Relaxed crystal structures

MgNiAl5 (P4mm), relaxed in r2SCAN:
{"group": "P4mm", "cell": {"a": 2.863, "c": 13.79}, "sites": [["Mg", "1a", 0, 0, 0], ["Ni", "1a", 0, 0, 0.2663], ["Al", "1a", 0, 0, 0.5076], ["Al", "1a", 0, 0, 0.6979], ["Al", "1b", 0.5, 0.5, 0.1595], ["Al", "1b", 0.5, 0.5, 0.3688], ["Al", "1b", 0.5, 0.5, 0.8375]]}

MgNiAl5 (Cmcm), relaxed in r2SCAN:
{"group": "Cmcm", "cell": {"a": 3.836, "b": 30.748, "c": 7.698}, "sites": [["Mg", "4c", 0, 0.1269, 0.25], ["Mg", "4c", 0, 0.087, 0.75], ["Ni", "4c", 0, 0.0423, 0.25], ["Ni", "4c", 0, 0.1717, 0.75], ["Al", "4a", 0, 0, 0], ["Al", "4c", 0, 0.4874, 0.25], ["Al", "8f", 0, 0.5653, 0.0638], ["Al", "8f", 0, 0.648, 0.5617], ["Al", "8f", 0, 0.214, 0.0055], ["Al", "4c", 0, 0.6988, 0.25], ["Al", "4c", 0, 0.7248, 0.75]]}

MgNiAl5 (Pmmn), relaxed in r2SCAN:
{"group": "Pmmn", "origin": 2, "cell": {"a": 8.858, "b": 3.852, "c": 6.612}, "sites": [["Mg", "2a", 0.25, 0.25, 0.2255], ["Ni", "2a", 0.25, 0.25, 0.8146], ["Al", "2b", 0.25, 0.75, 0.5758], ["Al", "4f", 0.5984, 0.25, 0.062], ["Al", "4f", 0.4916, 0.25, 0.6547]]}

MgNiAl5 (Pmma), relaxed in r2SCAN:
{"group": "Pmma", "cell": {"a": 7.727, "b": 3.869, "c": 30.312}, "sites": [["Mg", "2e", 0.25, 0, 0.1281], ["Mg", "2e", 0.75, 0, 0.0868], ["Mg", "2e", 0.25, 0, 0.3441], ["Mg", "2e", 0.75, 0, 0.3009], ["Ni", "2e", 0.25, 0, 0.0429], ["Ni", "2e", 0.75, 0, 0.172], ["Ni", "2e", 0.25, 0, 0.2576], ["Ni", "2e", 0.75, 0, 0.3855], ["Al", "2a", 0, 0, 0], ["Al", "2f", 0.75, 0.5, 0.0125], ["Al", "4j", 0.0637, 0.5, 0.0656], ["Al", "4j", 0.5637, 0.5, 0.1492], ["Al", "4i", 0.0004, 0, 0.2147], ["Al", "2f", 0.25, 0.5, 0.2023], ["Al", "2f", 0.75, 0.5, 0.2273], ["Al", "4j", 0.0664, 0.5, 0.2807], ["Al", "4j", 0.5622, 0.5, 0.363], ["Al", "4i", 0.0028, 0, 0.4294], ["Al", "2f", 0.25, 0.5, 0.4203], ["Al", "2f", 0.75, 0.5, 0.4384], ["Al", "2d", 0, 0.5, 0.5], ["Al", "2e", 0.25, 0, 0.493]]}

MgNiAl5 (P2/m), relaxed in r2SCAN:
{"group": "P2/m", "cell": {"a": 9.25, "b": 3.907, "c": 6.53, "beta": 107.03}, "sites": [["Mg", "2m", 0.2221, 0, 0.493], ["Ni", "2m", 0.2189, 0, 0.8951], ["Al", "1a", 0, 0, 0], ["Al", "1h", 0.5, 0.5, 0.5], ["Al", "2n", 0.217, 0.5, 0.1507], ["Al", "2n", 0.053, 0.5, 0.7158], ["Al", "2n", 0.3619, 0.5, 0.8414], ["Al", "2m", 0.4425, 0, 0.1917]]}

MgNiAl5 (P2/m), relaxed in r2SCAN:
{"group": "P2/m", "cell": {"a": 44.711, "b": 3.866, "c": 6.532, "beta": 90.33}, "sites": [["Mg", "2m", 0.043, 0, 0.4062], ["Mg", "2m", 0.129, 0, 0.601], ["Mg", "2m", 0.215, 0, 0.4134], ["Mg", "2m", 0.3011, 0, 0.6084], ["Mg", "2m", 0.388, 0, 0.4138], ["Ni", "2m", 0.043, 0, 0.8014], ["Ni", "2m", 0.1288, 0, 0.2057], ["Ni", "2m", 0.2148, 0, 0.8087], ["Ni", "2m", 0.3005, 0, 0.2128], ["Ni", "2m", 0.3857, 0, 0.8156], ["Al", "1a", 0, 0, 0], ["Al", "2m", 0.0859, 0, 0.0036], ["Al", "2m", 0.1718, 0, 0.0071], ["Al", "2m", 0.2576, 0, 0.012], ["Al", "2m", 0.3436, 0, 0.0171], ["Al", "2n", 0.0429, 0.5, 0.0605], ["Al", "2n", 0.1289, 0.5, 0.9467], ["Al", "2n", 0.2147, 0.5, 0.0677], ["Al", "2n", 0.3006, 0.5, 0.9554], ["Al", "2n", 0.3873, 0.5, 0.0694], ["Al", "2n", 0.0109, 0.5, 0.6949], ["Al", "2n", 0.075, 0.5, 0.6976], ["Al", "2n", 0.0968, 0.5, 0.3096], ["Al", "2n", 0.1609, 0.5, 0.3122], ["Al", "2n", 0.1828, 0.5, 0.7017], ["Al", "2n", 0.2468, 0.5, 0.705], ["Al", "2n", 0.2686, 0.5, 0.3178], ["Al", "2n", 0.3326, 0.5, 0.3198], ["Al", "2n", 0.3538, 0.5, 0.707], ["Al", "2n", 0.416, 0.5, 0.6991], ["Al", "2m", 0.4315, 0, 0.0004], ["Al", "2n", 0.4403, 0.5, 0.3072], ["Al", "2m", 0.4578, 0, 0.5944], ["Al", "2n", 0.4729, 0.5, 0.8927], ["Al", "2m", 0.4845, 0, 0.2043], ["Al", "1h", 0.5, 0.5, 0.5]]}

MgNiAl5 (Cmc21), relaxed in r2SCAN:
{"group": "Cmc2_1", "cell": {"a": 7.663, "b": 6.634, "c": 8.555}, "sites": [["Mg", "4a", 0, 0.1573, 0.095], ["Ni", "4a", 0, 0.4806, 0.2641], ["Al", "4a", 0, 0.1566, 0.4099], ["Al", "8b", 0.3203, 0.003, 0.0091], ["Al", "8b", 0.3202, 0.3016, 0.2589]]}

MgNiAl5 (P4/mmm), relaxed in r2SCAN:
{"group": "P4/mmm", "cell": {"a": 4.107, "c": 6.683}, "sites": [["Mg", "1a", 0, 0, 0], ["Ni", "1b", 0, 0, 0.5], ["Al", "1c", 0.5, 0.5, 0], ["Al", "4i", 0, 0.5, 0.3004]]}

MgNiAl4 (I4/mcm), no spin, relaxed in r2SCAN:
{"group": "I4/mcm", "cell": {"a": 6.217, "c": 10.182}, "sites": [["Mg", "4c", 0, 0, 0], ["Ni", "4a", 0, 0, 0.25], ["Al", "16l", 0.1547, 0.6547, 0.1512]]}

MgNiAl5 (I4/mmm), relaxed in r2SCAN:
{"group": "I4/mmm", "cell": {"a": 4.062, "c": 27.463}, "sites": [["Mg", "4e", 0, 0, 0.077], ["Ni", "4e", 0, 0, 0.197], ["Al", "4c", 0, 0.5, 0], ["Al", "4e", 0, 0, 0.4237], ["Al", "8g", 0, 0.5, 0.1509], ["Al", "4d", 0, 0.5, 0.25]]}

MgNiAl5 (P4/mmm), relaxed in r2SCAN:
{"group": "P4/mmm", "cell": {"a": 4.046, "c": 76.221}, "sites": [["Ni", "1a", 0, 0, 0], ["Ni", "2h", 0.5, 0.5, 0.0366], ["Ni", "2g", 0, 0, 0.0732], ["Ni", "2h", 0.5, 0.5, 0.1097], ["Ni", "2g", 0, 0, 0.1463], ["Ni", "2h", 0.5, 0.5, 0.184], ["Mg", "2h", 0.5, 0.5, 0.2271], ["Mg", "2h", 0.5, 0.5, 0.2819], ["Mg", "2h", 0.5, 0.5, 0.3365], ["Mg", "2h", 0.5, 0.5, 0.391], ["Mg", "2h", 0.5, 0.5, 0.4455], ["Mg", "1d", 0.5, 0.5, 0.5], ["Al", "4i", 0, 0.5, 0.0183], ["Al", "4i", 0, 0.5, 0.0549], ["Al", "4i", 0, 0.5, 0.0915], ["Al", "4i", 0, 0.5, 0.128], ["Al", "4i", 0, 0.5, 0.1647], ["Al", "4i", 0, 0.5, 0.2004], ["Al", "4i", 0, 0.5, 0.2546], ["Al", "4i", 0, 0.5, 0.3093], ["Al", "4i", 0, 0.5, 0.3638], ["Al", "4i", 0, 0.5, 0.4183], ["Al", "4i", 0, 0.5, 0.4728], ["Al", "2g", 0, 0, 0.2276], ["Al", "2g", 0, 0, 0.2822], ["Al", "2g", 0, 0, 0.3366], ["Al", "2g", 0, 0, 0.391], ["Al", "2g", 0, 0, 0.4454], ["Al", "1b", 0, 0, 0.5]]}

NiAl6 (I4/mmm), no spin, relaxed in r2SCAN:
{"group": "I4/mmm", "cell": {"a": 4.009, "c": 27.002}, "sites": [["Al", "4e", 0, 0, 0.0751], ["Ni", "4e", 0, 0, 0.1965], ["Al", "4c", 0, 0.5, 0], ["Al", "4e", 0, 0, 0.4258], ["Al", "8g", 0, 0.5, 0.1481], ["Al", "4d", 0, 0.5, 0.25]]}

MgNiAl5 (P2/m), relaxed in r2SCAN:
{"group": "P2/m", "cell": {"a": 7.736, "b": 3.851, "c": 15.351, "beta": 95.29}, "sites": [["Mg", "2m", 0.3025, 0, 0.2559], ["Mg", "2m", 0.7787, 0, 0.1726], ["Ni", "2m", 0.2659, 0, 0.0843], ["Ni", "2m", 0.8164, 0, 0.341], ["Al", "1a", 0, 0, 0], ["Al", "1d", 0.5, 0, 0], ["Al", "2n", 0.7544, 0.5, 0.0255], ["Al", "2n", 0.0892, 0.5, 0.13], ["Al", "2n", 0.459, 0.5, 0.1315], ["Al", "2n", 0.6191, 0.5, 0.2992], ["Al", "2n", 0.9935, 0.5, 0.2922], ["Al", "2m", 0.0986, 0, 0.4169], ["Al", "2m", 0.5945, 0, 0.4353], ["Al", "2n", 0.3358, 0.5, 0.4063], ["Al", "2n", 0.8495, 0.5, 0.4479]]}

NiAl6 (P2/m), no spin, relaxed in r2SCAN:
{"group": "P2/m", "cell": {"a": 44.548, "b": 3.838, "c": 6.381, "beta": 90.03}, "sites": [["Al", "2m", 0.0426, 0, 0.4105], ["Al", "2m", 0.1277, 0, 0.5918], ["Al", "2m", 0.2138, 0, 0.4135], ["Al", "2m", 0.302, 0, 0.5929], ["Al", "2m", 0.3942, 0, 0.4187], ["Ni", "2m", 0.0427, 0, 0.7881], ["Ni", "2m", 0.1279, 0, 0.2145], ["Ni", "2m", 0.2132, 0, 0.7905], ["Ni", "2m", 0.2985, 0, 0.2164], ["Ni", "2m", 0.3841, 0, 0.7978], ["Al", "1a", 0, 0, 0], ["Al", "2m", 0.0853, 0, 0.0013], ["Al", "2m", 0.1705, 0, 0.0022], ["Al", "2m", 0.2556, 0, 0.0059], ["Al", "2m", 0.3407, 0, -0.0015], ["Al", "2n", 0.0426, 0.5, 0.0711], ["Al", "2n", 0.1279, 0.5, 0.9315], ["Al", "2n", 0.2131, 0.5, 0.073], ["Al", "2n", 0.2983, 0.5, 0.9335], ["Al", "2n", 0.3845, 0.5, 0.0808], ["Al", "2n", 0.0103, 0.5, 0.6921], ["Al", "2n", 0.0751, 0.5, 0.6934], ["Al", "2n", 0.0956, 0.5, 0.3095], ["Al", "2n", 0.1603, 0.5, 0.3103], ["Al", "2n", 0.1809, 0.5, 0.6944], ["Al", "2n", 0.2456, 0.5, 0.6961], ["Al", "2n", 0.2664, 0.5, 0.313], ["Al", "2n", 0.3308, 0.5, 0.3106], ["Al", "2n", 0.352, 0.5, 0.693], ["Al", "2n", 0.415, 0.5, 0.7014], ["Al", "2m", 0.4287, 0, 0.0089], ["Al", "2n", 0.4396, 0.5, 0.3073], ["Al", "2m", 0.4573, 0, 0.5969], ["Al", "2n", 0.4716, 0.5, 0.897], ["Al", "2m", 0.4849, 0, 0.2011], ["Al", "1h", 0.5, 0.5, 0.5]]}

MgNiAl5 (P2/m), relaxed in r2SCAN:
{"group": "P2/m", "cell": {"a": 10.147, "b": 3.853, "c": 12.637, "beta": 113.72}, "sites": [["Mg", "2m", 0.1056, 0, 0.2836], ["Mg", "2m", 0.3223, 0, 0.8569], ["Ni", "2m", 0.2378, 0, 0.6304], ["Ni", "2m", 0.2407, 0, 0.0263], ["Al", "1a", 0, 0, 0], ["Al", "1c", 0, 0, 0.5], ["Al", "2m", 0.3939, 0, 0.2225], ["Al", "2m", 0.4085, 0, 0.5478], ["Al", "2n", 0.1093, 0.5, 0.678], ["Al", "2n", 0.1136, 0.5, 0.8963], ["Al", "2n", 0.1835, 0.5, 0.1336], ["Al", "2n", 0.1886, 0.5, 0.4875], ["Al", "2n", 0.3658, 0.5, 0.3689], ["Al", "2n", 0.3962, 0.5, 0.7099], ["Al", "2n", 0.4068, 0.5, 0.0571]]}
